Relaxed structures from a DFT study of an adatom of Se on free-standing monolayer 2H-WSe2

They can include metastable forms and reference structures, such as a clean host or a free molecule. Learned potentials proposed many of the starting structures, and made any amorphous part.

A slab (Se73W36, charge -2), relaxed in r2SCAN+rVV10:
109
Lattice="19.7951 0 0 -9.8975 17.143 0 0 0 19" pbc="T T F"
Se 0.007 1.9 6.498
Se 6.599 1.896 6.632
Se 9.905 1.898 6.635
Se 13.21 1.896 6.632
Se 4.958 4.759 6.631
Se 8.254 4.755 6.635
Se 11.555 4.755 6.635
Se 14.851 4.759 6.63
Se -3.286 7.611 6.632
Se 0.007 7.596 6.636
Se 3.3 7.611 6.632
Se 6.603 7.615 6.635
Se 9.905 7.615 6.635
Se 13.206 7.615 6.635
Se -4.94 10.473 6.635
Se -1.641 10.468 6.637
Se 1.655 10.468 6.637
Se 4.954 10.472 6.635
Se 8.253 10.473 6.635
Se 11.556 10.473 6.635
Se -6.591 13.336 6.633
Se -3.294 13.332 6.637
Se 0.007 13.329 6.636
Se 3.308 13.332 6.637
Se 6.605 13.336 6.632
Se 9.905 13.326 6.631
Se -4.957 16.195 6.636
Se -1.646 16.186 6.637
Se 1.66 16.186 6.637
Se 4.972 16.195 6.636
Se 3.279 1.915 6.654
Se 16.53 1.916 6.654
Se -1.643 4.726 6.654
Se 1.656 4.727 6.653
Se -8.267 16.202 6.654
Se 8.281 16.202 6.653
W 3.296 0.001 8.303
W 16.513 0.001 8.303
W 0.006 0.127 8.304
W -1.527 2.786 8.305
W 1.542 2.787 8.304
W 8.251 2.847 8.298
W 11.558 2.847 8.298
W 4.968 2.867 8.3
W 14.841 2.868 8.299
W 0.007 5.698 8.303
W 3.325 5.712 8.3
W 6.604 5.709 8.297
W 9.904 5.708 8.298
W 13.205 5.709 8.297
W 16.483 5.713 8.299
W -4.935 8.566 8.298
W -1.637 8.561 8.3
W 1.651 8.561 8.3
W 4.949 8.566 8.298
W 8.254 8.567 8.298
W 11.555 8.568 8.298
W -6.589 11.43 8.298
W -3.291 11.424 8.299
W 0.007 11.425 8.3
W 3.306 11.424 8.299
W 6.603 11.43 8.298
W 9.905 11.425 8.297
W -4.945 14.289 8.3
W -1.642 14.281 8.3
W 1.656 14.281 8.3
W 4.959 14.289 8.3
W 8.262 14.264 8.3
W 11.547 14.263 8.3
W -3.3 17.137 8.3
W 0.007 17.138 8.299
W 3.314 17.137 8.3
Se 3.285 1.915 9.962
Se 6.6 1.898 9.967
Se 9.905 1.9 9.961
Se 13.21 1.898 9.967
Se 16.524 1.915 9.962
Se -1.646 4.732 9.962
Se 1.659 4.732 9.962
Se 4.959 4.759 9.967
Se 8.254 4.756 9.961
Se 11.555 4.756 9.961
Se 14.85 4.759 9.967
Se -3.287 7.61 9.967
Se 0.007 7.597 9.967
Se 3.301 7.61 9.967
Se 6.604 7.614 9.961
Se 9.905 7.614 9.961
Se 13.205 7.614 9.961
Se -4.941 10.472 9.961
Se -1.642 10.468 9.963
Se 1.656 10.468 9.963
Se 4.956 10.472 9.962
Se 8.254 10.473 9.961
Se 11.555 10.473 9.962
Se -6.592 13.335 9.967
Se -3.295 13.331 9.963
Se 0.007 13.329 9.964
Se 3.309 13.331 9.963
Se 6.607 13.335 9.967
Se 9.905 13.326 9.967
Se -8.264 16.197 9.962
Se -4.956 16.194 9.968
Se -1.646 16.187 9.963
Se 1.66 16.187 9.963
Se 4.971 16.195 9.967
Se 8.278 16.197 9.962
Se 0.007 1.9 10.124
Se 0.006 1.901 12.502

A slab (Se73W36, charge -2), relaxed in r2SCAN+rVV10:
109
Lattice="19.7951 0 0 -9.8975 17.143 0 0 0 19" pbc="T T F"
Se 8.249 16.208 6.647
Se -0.014 1.895 6.654
Se 3.292 1.904 6.663
Se 6.597 1.901 6.667
Se 9.899 1.901 6.667
Se 13.204 1.903 6.663
Se 16.511 1.895 6.658
Se -1.649 4.746 6.674
Se 1.645 4.757 6.663
Se 4.946 4.76 6.665
Se 8.248 4.76 6.666
Se 11.551 4.76 6.666
Se 14.852 4.758 6.663
Se -3.294 7.613 6.672
Se -0.004 7.613 6.672
Se 3.295 7.62 6.667
Se 6.597 7.62 6.666
Se 9.9 7.62 6.666
Se 13.201 7.62 6.667
Se -4.947 10.477 6.672
Se -1.649 10.476 6.673
Se 1.648 10.477 6.672
Se 4.946 10.479 6.666
Se 8.248 10.479 6.664
Se 11.55 10.479 6.666
Se -6.602 13.341 6.672
Se -3.299 13.334 6.673
Se 0 13.334 6.673
Se 3.303 13.34 6.672
Se 6.602 13.34 6.662
Se 9.894 13.34 6.663
Se -8.262 16.199 6.674
Se -4.957 16.19 6.672
Se -1.649 16.189 6.672
Se 1.658 16.19 6.672
Se 4.964 16.198 6.674
W 3.291 0.006 8.333
W 13.205 0.006 8.334
W 16.529 0.01 8.345
W 19.763 0.014 8.344
W 1.628 2.846 8.314
W 14.864 2.848 8.315
W 18.149 2.825 8.345
W 4.947 2.855 8.327
W 8.248 2.854 8.33
W 11.55 2.855 8.327
W 0.002 5.705 8.333
W 3.297 5.713 8.327
W 6.597 5.714 8.328
W 9.899 5.714 8.328
W 13.2 5.713 8.327
W 16.495 5.705 8.334
W -4.945 8.57 8.333
W -1.649 8.572 8.336
W 1.647 8.57 8.333
W 4.946 8.574 8.33
W 8.248 8.573 8.328
W 11.55 8.574 8.33
W -6.599 11.432 8.333
W -3.298 11.429 8.337
W -0.001 11.429 8.337
W 3.3 11.432 8.333
W 6.598 11.431 8.326
W 9.898 11.431 8.326
W -4.949 14.286 8.336
W -1.649 14.285 8.337
W 1.65 14.285 8.336
W 4.959 14.289 8.332
W 8.248 14.316 8.311
W 11.537 14.29 8.332
W -3.302 17.141 8.333
W 0.003 17.141 8.334
Se 3.28 1.91 9.992
Se 6.593 1.905 9.995
Se 9.903 1.905 9.995
Se 13.215 1.909 9.993
Se -1.649 4.743 10.001
Se 1.645 4.744 9.993
Se 14.852 4.745 9.994
Se 4.945 4.76 9.99
Se 8.248 4.762 9.992
Se 11.551 4.76 9.99
Se -3.297 7.61 9.997
Se -0.001 7.61 9.997
Se 3.297 7.615 9.995
Se 6.598 7.619 9.992
Se 9.898 7.619 9.992
Se 13.199 7.615 9.995
Se -4.951 10.476 9.997
Se -1.649 10.475 10.002
Se 1.652 10.476 9.997
Se 4.952 10.481 9.995
Se 8.248 10.481 9.989
Se 11.544 10.481 9.995
Se -6.607 13.34 9.996
Se -3.3 13.334 10.002
Se 0.001 13.334 10.002
Se 3.308 13.339 9.997
Se 6.614 13.348 9.991
Se 9.882 13.348 9.991
Se -8.266 16.2 10
Se -4.959 16.194 9.997
Se -1.65 16.193 9.998
Se 1.659 16.194 9.997
Se 4.967 16.199 10.001
Se -0.043 1.877 10.071
Se 16.534 1.881 10.062
Se 8.249 16.249 10.083
Se 18.169 0.899 12.353

A slab (Se73W36), relaxed in HSE06:
109
Lattice="19.7233 0 0 -9.8616 17.0809 0 0 0 19" pbc="T T F"
Se 0 1.898 6.805
Se 3.301 1.894 6.756
Se 6.579 1.897 6.769
Se 9.862 1.897 6.772
Se 13.144 1.896 6.769
Se 16.423 1.894 6.756
Se 4.931 4.745 6.772
Se 8.219 4.744 6.769
Se 11.505 4.744 6.769
Se 14.793 4.745 6.772
Se -1.647 4.758 6.756
Se 1.647 4.758 6.756
Se -3.288 7.596 6.769
Se 0 7.592 6.775
Se 3.288 7.596 6.769
Se 6.575 7.592 6.769
Se 9.862 7.591 6.77
Se 13.149 7.592 6.769
Se -4.93 10.439 6.772
Se -1.643 10.439 6.772
Se 1.643 10.439 6.772
Se 4.93 10.439 6.772
Se 8.218 10.438 6.769
Se 11.506 10.438 6.769
Se -6.571 13.282 6.769
Se -3.286 13.285 6.772
Se 0 13.285 6.775
Se 3.286 13.285 6.772
Se 6.571 13.282 6.769
Se 9.862 13.285 6.772
Se -8.208 16.122 6.756
Se -4.93 16.132 6.775
Se -1.643 16.131 6.772
Se 1.643 16.131 6.772
Se 4.931 16.132 6.775
Se 8.208 16.122 6.756
W 3.28 0.004 8.43
W 6.577 0.002 8.433
W 9.862 -0.001 8.434
W 13.146 0.002 8.433
W 16.444 0.004 8.43
W 4.933 2.84 8.43
W 8.219 2.848 8.432
W 11.505 2.848 8.432
W 14.791 2.84 8.429
W 1.688 2.873 8.421
W 18.035 2.873 8.421
W -3.282 5.699 8.429
W 0 5.685 8.43
W 3.282 5.699 8.429
W 6.576 5.694 8.431
W 9.862 5.693 8.431
W 13.147 5.694 8.431
W -4.932 8.54 8.432
W -1.646 8.542 8.433
W 1.647 8.542 8.433
W 4.932 8.54 8.432
W 8.218 8.541 8.431
W 11.506 8.541 8.431
W -6.575 11.386 8.432
W -3.286 11.388 8.434
W 0 11.386 8.435
W 3.286 11.388 8.434
W 6.575 11.386 8.432
W 9.862 11.385 8.431
W -8.211 14.236 8.43
W -4.931 14.231 8.433
W -1.644 14.234 8.435
W 1.644 14.234 8.435
W 4.931 14.231 8.433
W 8.211 14.236 8.43
W 9.862 17.03 8.422
Se 0 1.898 10.001
Se 3.293 1.9 10.098
Se 6.577 1.899 10.095
Se 9.862 1.899 10.094
Se 13.147 1.899 10.095
Se 16.431 1.9 10.098
Se -1.648 4.748 10.098
Se 1.649 4.748 10.098
Se 4.93 4.744 10.089
Se 8.218 4.745 10.094
Se 11.506 4.745 10.094
Se 14.793 4.744 10.088
Se -3.289 7.593 10.095
Se 0 7.587 10.09
Se 3.289 7.593 10.095
Se 6.575 7.591 10.093
Se 9.862 7.591 10.092
Se 13.148 7.591 10.093
Se -4.931 10.438 10.094
Se -1.644 10.438 10.097
Se 1.644 10.438 10.097
Se 4.932 10.438 10.094
Se 8.219 10.438 10.094
Se 11.505 10.438 10.094
Se -6.574 13.283 10.095
Se -3.288 13.285 10.097
Se 0 13.285 10.096
Se 3.288 13.285 10.097
Se 6.574 13.283 10.095
Se 9.862 13.286 10.089
Se -8.217 16.126 10.098
Se -4.934 16.134 10.09
Se -1.644 16.132 10.097
Se 1.644 16.132 10.097
Se 4.935 16.134 10.09
Se 8.217 16.126 10.098
Se 0 1.898 12.244

A slab (Se73W36, charge -1, net moment 1 μB), relaxed in HSE06:
109
Lattice="19.7233 0 0 -9.8616 17.0809 0 0 0 19" pbc="T T F"
Se 0.001 1.897 6.612
Se 3.28 1.9 6.656
Se 6.572 1.896 6.656
Se 9.861 1.897 6.658
Se 13.15 1.897 6.656
Se 16.443 1.902 6.657
Se -1.644 4.737 6.658
Se 1.641 4.738 6.656
Se 4.929 4.744 6.655
Se 8.217 4.744 6.657
Se 11.505 4.744 6.657
Se 14.792 4.745 6.655
Se -3.286 7.591 6.656
Se -0.001 7.586 6.658
Se 3.284 7.59 6.656
Se 6.573 7.592 6.657
Se 9.861 7.592 6.657
Se 13.149 7.592 6.657
Se -4.931 10.439 6.658
Se -1.644 10.438 6.659
Se 1.642 10.438 6.659
Se 4.929 10.439 6.658
Se 8.217 10.44 6.657
Se 11.505 10.44 6.657
Se -6.574 13.288 6.656
Se -3.288 13.286 6.659
Se -0.001 13.285 6.659
Se 3.287 13.286 6.659
Se 6.574 13.288 6.656
Se 9.861 13.286 6.655
Se -8.224 16.137 6.656
Se -4.937 16.135 6.658
Se -1.645 16.132 6.659
Se 1.644 16.132 6.659
Se 4.935 16.135 6.658
Se 8.223 16.137 6.656
W 0 0.034 8.312
W 3.281 0.003 8.318
W 6.571 0 8.319
W 9.861 0 8.319
W 13.151 0 8.319
W 16.441 0.004 8.317
W -1.612 2.829 8.312
W 1.615 2.83 8.312
W 4.932 2.849 8.316
W 8.216 2.845 8.318
W 11.506 2.845 8.318
W 14.789 2.851 8.316
W -0.001 5.688 8.317
W 3.289 5.693 8.316
W 6.573 5.693 8.316
W 9.861 5.693 8.317
W 13.149 5.694 8.317
W 16.431 5.694 8.316
W -4.929 8.54 8.318
W -1.643 8.539 8.319
W 1.641 8.539 8.318
W 4.928 8.54 8.318
W 8.217 8.541 8.317
W 11.505 8.541 8.317
W -6.574 11.39 8.318
W -3.287 11.388 8.319
W -0.001 11.387 8.319
W 3.286 11.388 8.319
W 6.573 11.39 8.318
W 9.861 11.389 8.316
W -4.932 14.237 8.319
W -1.644 14.234 8.319
W 1.643 14.234 8.319
W 4.931 14.237 8.318
W 8.22 14.232 8.316
W 11.503 14.232 8.316
Se 0.005 1.895 10.019
Se 3.276 1.903 9.981
Se 6.569 1.898 9.979
Se 9.861 1.899 9.979
Se 13.152 1.898 9.98
Se 16.445 1.903 9.981
Se -1.644 4.734 9.981
Se 1.642 4.734 9.981
Se 4.928 4.744 9.978
Se 8.216 4.745 9.978
Se 11.505 4.745 9.978
Se 14.793 4.745 9.979
Se -3.286 7.588 9.98
Se -0.001 7.583 9.979
Se 3.284 7.588 9.979
Se 6.573 7.591 9.978
Se 9.861 7.592 9.978
Se 13.149 7.591 9.978
Se -4.932 10.438 9.979
Se -1.644 10.437 9.98
Se 1.643 10.437 9.98
Se 4.931 10.438 9.978
Se 8.218 10.44 9.978
Se 11.504 10.44 9.978
Se -6.577 13.289 9.98
Se -3.289 13.287 9.98
Se -0.001 13.285 9.98
Se 3.288 13.287 9.98
Se 6.576 13.29 9.979
Se 9.861 13.288 9.978
Se -8.228 16.139 9.981
Se -4.939 16.136 9.979
Se -1.646 16.133 9.98
Se 1.645 16.133 9.98
Se 4.938 16.137 9.979
Se 8.227 16.139 9.981
Se 0.07 1.856 12.388

A slab (Se73W36, charge -1, net moment 1 μB), relaxed in HSE06:
109
Lattice="19.7233 0 0 -9.8616 17.0809 0 0 0 19" pbc="T T F"
Se -0.003 1.912 6.757
Se 3.29 1.91 6.76
Se 6.575 1.897 6.77
Se 9.862 1.898 6.768
Se 13.148 1.898 6.767
Se 16.436 1.897 6.771
Se -1.646 4.749 6.769
Se 1.644 4.744 6.774
Se 4.931 4.749 6.771
Se 8.218 4.746 6.767
Se 11.505 4.745 6.768
Se 14.792 4.746 6.766
Se -3.286 7.592 6.768
Se 0.001 7.593 6.771
Se 3.287 7.593 6.77
Se 6.574 7.592 6.771
Se 9.862 7.592 6.767
Se 13.148 7.592 6.767
Se -4.927 10.436 6.769
Se -1.642 10.438 6.769
Se 1.644 10.438 6.772
Se 4.93 10.439 6.769
Se 8.214 10.436 6.77
Se 11.506 10.439 6.771
Se -6.564 13.276 6.755
Se -3.287 13.284 6.775
Se 0.002 13.284 6.769
Se 3.286 13.284 6.771
Se 6.576 13.285 6.774
Se 9.853 13.276 6.758
Se -8.217 16.131 6.818
Se -4.916 16.127 6.756
Se -1.64 16.13 6.768
Se 1.644 16.13 6.768
Se 4.926 16.131 6.769
Se 8.204 16.128 6.757
W 3.342 0.025 8.425
W 9.865 -0.001 8.427
W 13.145 0.001 8.427
W 19.669 0.03 8.423
W 1.642 2.84 8.429
W 4.93 2.85 8.427
W 8.219 2.848 8.426
W 11.506 2.846 8.426
W 14.79 2.849 8.426
W -1.639 2.85 8.426
W 0 5.695 8.429
W 3.286 5.698 8.43
W 6.577 5.694 8.428
W 9.86 5.696 8.426
W 13.15 5.694 8.426
W 16.432 5.696 8.427
W -4.93 8.538 8.427
W -1.644 8.542 8.429
W 1.645 8.54 8.43
W 4.929 8.542 8.43
W 8.22 8.539 8.428
W 11.504 8.539 8.426
W -6.568 11.391 8.427
W -3.285 11.383 8.429
W -0.001 11.388 8.43
W 3.289 11.387 8.43
W 6.571 11.386 8.429
W 9.856 11.389 8.427
W -4.939 14.238 8.428
W -1.638 14.234 8.429
W 1.643 14.234 8.429
W 4.929 14.234 8.429
W 8.225 14.238 8.429
W 11.509 14.173 8.424
W -3.285 17.075 8.426
W 6.572 17.073 8.426
Se -8.216 16.131 9.992
Se -0.006 1.906 10.095
Se 3.292 1.905 10.094
Se 6.576 1.897 10.084
Se 9.862 1.899 10.085
Se 13.148 1.899 10.086
Se 16.435 1.897 10.081
Se -1.647 4.747 10.086
Se 1.643 4.742 10.086
Se 4.932 4.748 10.086
Se 8.219 4.745 10.087
Se 11.505 4.745 10.084
Se 14.791 4.745 10.086
Se -3.287 7.591 10.088
Se 0 7.592 10.088
Se 3.287 7.593 10.09
Se 6.575 7.591 10.086
Se 9.863 7.592 10.087
Se 13.147 7.591 10.086
Se -4.929 10.436 10.087
Se -1.643 10.438 10.09
Se 1.644 10.438 10.088
Se 4.931 10.439 10.09
Se 8.216 10.436 10.087
Se 11.506 10.438 10.083
Se -6.57 13.277 10.098
Se -3.289 13.286 10.083
Se 0.001 13.285 10.09
Se 3.286 13.285 10.088
Se 6.577 13.287 10.085
Se 9.859 13.278 10.096
Se -4.919 16.132 10.097
Se -1.641 16.132 10.087
Se 1.644 16.131 10.088
Se 4.927 16.133 10.087
Se 8.207 16.133 10.095
Se -8.21 16.124 12.245

A slab (Se73W36, charge -1, net moment 1 μB), relaxed in HSE06:
109
Lattice="19.7233 0 0 -9.8616 17.0809 0 0 0 19" pbc="T T F"
Se -0.001 1.896 6.612
Se 3.28 1.899 6.657
Se 6.572 1.895 6.657
Se 9.861 1.895 6.659
Se 13.15 1.895 6.657
Se 16.442 1.899 6.657
Se -1.643 4.736 6.657
Se 1.642 4.736 6.657
Se 4.93 4.743 6.656
Se 8.217 4.742 6.658
Se 11.505 4.742 6.658
Se 14.792 4.743 6.656
Se -3.285 7.589 6.657
Se 0 7.584 6.658
Se 3.284 7.589 6.657
Se 6.573 7.59 6.658
Se 9.861 7.59 6.658
Se 13.15 7.59 6.658
Se -4.93 10.437 6.659
Se -1.643 10.436 6.66
Se 1.643 10.436 6.66
Se 4.929 10.437 6.659
Se 8.217 10.438 6.658
Se 11.506 10.438 6.658
Se -6.574 13.286 6.657
Se -3.288 13.284 6.659
Se 0 13.283 6.66
Se 3.287 13.284 6.659
Se 6.574 13.286 6.657
Se 9.861 13.284 6.655
Se -8.224 16.135 6.656
Se -4.936 16.133 6.658
Se -1.645 16.13 6.66
Se 1.644 16.13 6.66
Se 4.935 16.133 6.658
Se 8.223 16.135 6.656
W 0 0.032 8.312
W 3.281 0.002 8.318
W 16.441 0.002 8.318
W -1.614 2.828 8.312
W 1.613 2.828 8.312
W 4.932 2.848 8.317
W 8.216 2.843 8.318
W 11.507 2.843 8.318
W 14.79 2.848 8.317
W 0 5.686 8.318
W 3.29 5.692 8.317
W 6.573 5.692 8.317
W 9.861 5.691 8.318
W 13.149 5.691 8.317
W 16.432 5.692 8.317
W -4.929 8.538 8.318
W -1.642 8.537 8.319
W 1.642 8.537 8.319
W 4.928 8.538 8.318
W 8.217 8.539 8.318
W 11.505 8.539 8.318
W -6.574 11.388 8.318
W -3.287 11.386 8.32
W 0 11.385 8.32
W 3.286 11.386 8.32
W 6.573 11.388 8.318
W 9.861 11.387 8.317
W -4.932 14.235 8.319
W -1.644 14.232 8.32
W 1.643 14.232 8.32
W 4.931 14.235 8.319
W 8.219 14.23 8.316
W 11.503 14.23 8.316
W -3.29 17.079 8.319
W 0 17.079 8.32
W 3.289 17.079 8.319
Se -0.001 1.894 10.019
Se 3.277 1.901 9.981
Se 6.57 1.896 9.98
Se 9.861 1.897 9.979
Se 13.153 1.896 9.98
Se 16.446 1.901 9.981
Se -1.643 4.732 9.981
Se 1.642 4.732 9.981
Se 4.929 4.742 9.979
Se 8.217 4.743 9.979
Se 11.506 4.743 9.979
Se 14.794 4.742 9.979
Se -3.285 7.586 9.98
Se 0 7.581 9.98
Se 3.285 7.586 9.98
Se 6.573 7.589 9.979
Se 9.861 7.59 9.978
Se 13.149 7.589 9.979
Se -4.932 10.437 9.979
Se -1.644 10.435 9.981
Se 1.643 10.435 9.981
Se 4.931 10.437 9.979
Se 8.218 10.438 9.979
Se 11.505 10.438 9.979
Se -6.577 13.288 9.98
Se -3.289 13.285 9.981
Se 0 13.283 9.981
Se 3.289 13.285 9.981
Se 6.576 13.288 9.98
Se 9.861 13.286 9.979
Se -8.228 16.137 9.981
Se -4.939 16.135 9.98
Se -1.646 16.131 9.981
Se 1.645 16.131 9.981
Se 4.938 16.135 9.98
Se 8.227 16.137 9.981
Se -0.003 1.875 12.388

A slab (Se73W36, charge -2), relaxed in HSE06:
109
Lattice="19.7233 0 0 -9.8616 17.0809 0 0 0 19" pbc="T T F"
Se 0.001 1.898 6.499
Se 6.566 1.895 6.628
Se 9.862 1.896 6.629
Se 13.157 1.895 6.628
Se 4.934 4.747 6.625
Se 8.218 4.742 6.628
Se 11.505 4.742 6.628
Se 14.788 4.748 6.625
Se -3.281 7.586 6.628
Se 0 7.571 6.631
Se 3.28 7.585 6.628
Se 6.572 7.593 6.628
Se 9.861 7.592 6.627
Se 13.151 7.593 6.628
Se -4.929 10.439 6.629
Se -1.642 10.434 6.631
Se 1.642 10.434 6.631
Se 4.929 10.439 6.629
Se 8.216 10.44 6.628
Se 11.507 10.44 6.628
Se -6.576 13.293 6.628
Se -3.29 13.288 6.631
Se 0 13.285 6.629
Se 3.29 13.289 6.631
Se 6.577 13.294 6.628
Se 9.862 13.281 6.625
Se -4.948 16.142 6.632
Se -1.648 16.133 6.631
Se 1.648 16.133 6.631
Se 4.949 16.143 6.631
Se 3.256 1.914 6.656
Se 16.468 1.916 6.656
Se -1.644 4.708 6.656
Se 1.642 4.709 6.655
Se -8.248 16.151 6.656
Se 8.249 16.151 6.655
W 3.279 0.004 8.299
W 6.566 -0.002 8.291
W 9.862 0 8.289
W 13.158 -0.001 8.291
W 16.444 0.005 8.298
W 0 0.137 8.306
W -1.524 2.778 8.306
W 1.526 2.779 8.306
W 8.215 2.842 8.288
W 11.508 2.842 8.288
W 4.944 2.866 8.293
W 14.778 2.867 8.293
W -0.001 5.684 8.298
W 3.31 5.694 8.293
W 6.575 5.694 8.288
W 9.861 5.693 8.287
W 13.148 5.694 8.288
W 16.412 5.696 8.293
W -4.925 8.541 8.288
W -1.638 8.533 8.291
W 1.637 8.534 8.291
W 4.925 8.541 8.288
W 8.217 8.541 8.287
W 11.505 8.541 8.287
W -6.572 11.392 8.288
W -3.287 11.387 8.289
W 0 11.388 8.29
W 3.287 11.387 8.289
W 6.571 11.392 8.288
W 9.862 11.387 8.288
W -4.934 14.242 8.292
W -1.643 14.234 8.29
W 1.643 14.234 8.29
W 4.934 14.243 8.291
W 8.229 14.214 8.293
W 11.495 14.213 8.293
Se 9.862 1.897 9.948
Se 8.218 4.744 9.948
Se 11.504 4.744 9.948
Se 6.573 7.592 9.948
Se 9.861 7.592 9.947
Se 13.149 7.593 9.948
Se -4.93 10.439 9.948
Se -1.643 10.435 9.949
Se 1.643 10.435 9.949
Se 4.93 10.439 9.948
Se 8.217 10.439 9.948
Se 11.506 10.438 9.948
Se -3.289 13.287 9.949
Se 3.29 13.288 9.949
Se -1.646 16.132 9.949
Se 1.647 16.133 9.949
Se 3.27 1.913 9.953
Se 6.569 1.897 9.954
Se 13.154 1.897 9.954
Se 16.454 1.913 9.953
Se -1.648 4.721 9.953
Se 1.647 4.721 9.953
Se 4.937 4.748 9.957
Se 14.785 4.749 9.957
Se -3.284 7.588 9.954
Se 0 7.576 9.957
Se 3.283 7.587 9.954
Se -6.576 13.29 9.954
Se 0 13.285 9.951
Se 6.576 13.291 9.954
Se 9.862 13.277 9.957
Se -8.24 16.139 9.953
Se -4.943 16.139 9.957
Se 4.944 16.14 9.957
Se 8.24 16.14 9.953
Se 0.003 1.897 10.131
Se 0.023 1.89 12.501

A slab (Se73W36, charge -2), relaxed in HSE06:
109
Lattice="19.7233 0 0 -9.8616 17.0809 0 0 0 19" pbc="T T F"
Se 8.22 16.129 6.499
Se 3.292 1.897 6.627
Se 6.575 1.893 6.631
Se 9.863 1.893 6.631
Se 13.145 1.898 6.628
Se -1.643 4.722 6.633
Se 1.638 4.736 6.63
Se 4.93 4.743 6.631
Se 8.219 4.743 6.63
Se 11.508 4.744 6.631
Se 14.8 4.736 6.63
Se -3.285 7.585 6.634
Se 0 7.585 6.634
Se 3.287 7.59 6.631
Se 6.574 7.591 6.631
Se 9.865 7.591 6.631
Se 13.151 7.59 6.631
Se -4.933 10.439 6.634
Se -1.642 10.436 6.631
Se 1.648 10.439 6.634
Se 4.934 10.445 6.63
Se 8.219 10.433 6.627
Se 11.505 10.444 6.63
Se -6.59 13.293 6.633
Se -3.29 13.284 6.634
Se 0.006 13.284 6.634
Se 3.305 13.293 6.633
Se -4.937 16.127 6.63
Se -1.642 16.128 6.631
Se 1.652 16.127 6.629
Se 0 1.859 6.657
Se 16.437 1.858 6.658
Se 6.605 13.303 6.656
Se 9.833 13.302 6.657
Se -8.248 16.147 6.658
Se 4.964 16.148 6.659
W 3.303 0.016 8.295
W 13.134 0.017 8.295
W 1.668 2.845 8.295
W 4.932 2.845 8.29
W 8.219 2.844 8.29
W 11.505 2.845 8.29
W 14.77 2.847 8.295
W 18.08 2.835 8.299
W -3.281 5.684 8.294
W -0.004 5.684 8.293
W 3.282 5.691 8.291
W 6.575 5.692 8.29
W 9.863 5.692 8.29
W 13.156 5.691 8.291
W -4.93 8.538 8.292
W -1.642 8.538 8.292
W 1.645 8.538 8.292
W 4.929 8.544 8.291
W 8.219 8.539 8.29
W 11.509 8.544 8.291
W -6.576 11.393 8.293
W -3.285 11.384 8.292
W 0.001 11.385 8.292
W 3.292 11.393 8.293
W 6.586 11.366 8.294
W 9.853 11.365 8.294
W -4.938 14.231 8.294
W -1.642 14.232 8.292
W 1.653 14.231 8.294
W 4.939 14.237 8.3
W 11.499 14.236 8.3
W 8.219 14.369 8.307
W 6.697 17.009 8.308
W 9.743 17.009 8.307
W -3.289 17.073 8.291
W 0.004 17.073 8.291
Se 8.219 4.743 9.95
Se 0.004 1.871 9.954
Se 3.295 1.899 9.959
Se 6.576 1.894 9.95
Se 9.862 1.895 9.951
Se 13.143 1.899 9.959
Se 16.433 1.872 9.954
Se -1.642 4.727 9.959
Se 1.641 4.738 9.957
Se 4.931 4.743 9.95
Se 11.507 4.744 9.95
Se 14.797 4.738 9.957
Se -3.285 7.586 9.951
Se 0 7.586 9.951
Se 3.288 7.589 9.951
Se 6.575 7.59 9.95
Se 9.864 7.59 9.95
Se 13.15 7.589 9.951
Se -4.932 10.438 9.951
Se -1.642 10.436 9.953
Se 1.647 10.438 9.951
Se 4.934 10.442 9.956
Se 8.22 10.43 9.959
Se 11.505 10.442 9.956
Se -6.585 13.29 9.959
Se -3.289 13.283 9.951
Se 0.004 13.284 9.951
Se 3.301 13.29 9.959
Se 6.598 13.293 9.955
Se 9.841 13.292 9.955
Se -8.235 16.145 9.954
Se -4.934 16.128 9.957
Se -1.643 16.129 9.951
Se 1.649 16.128 9.957
Se 4.95 16.145 9.954
Se 8.221 16.127 10.133
Se 8.234 16.12 12.501
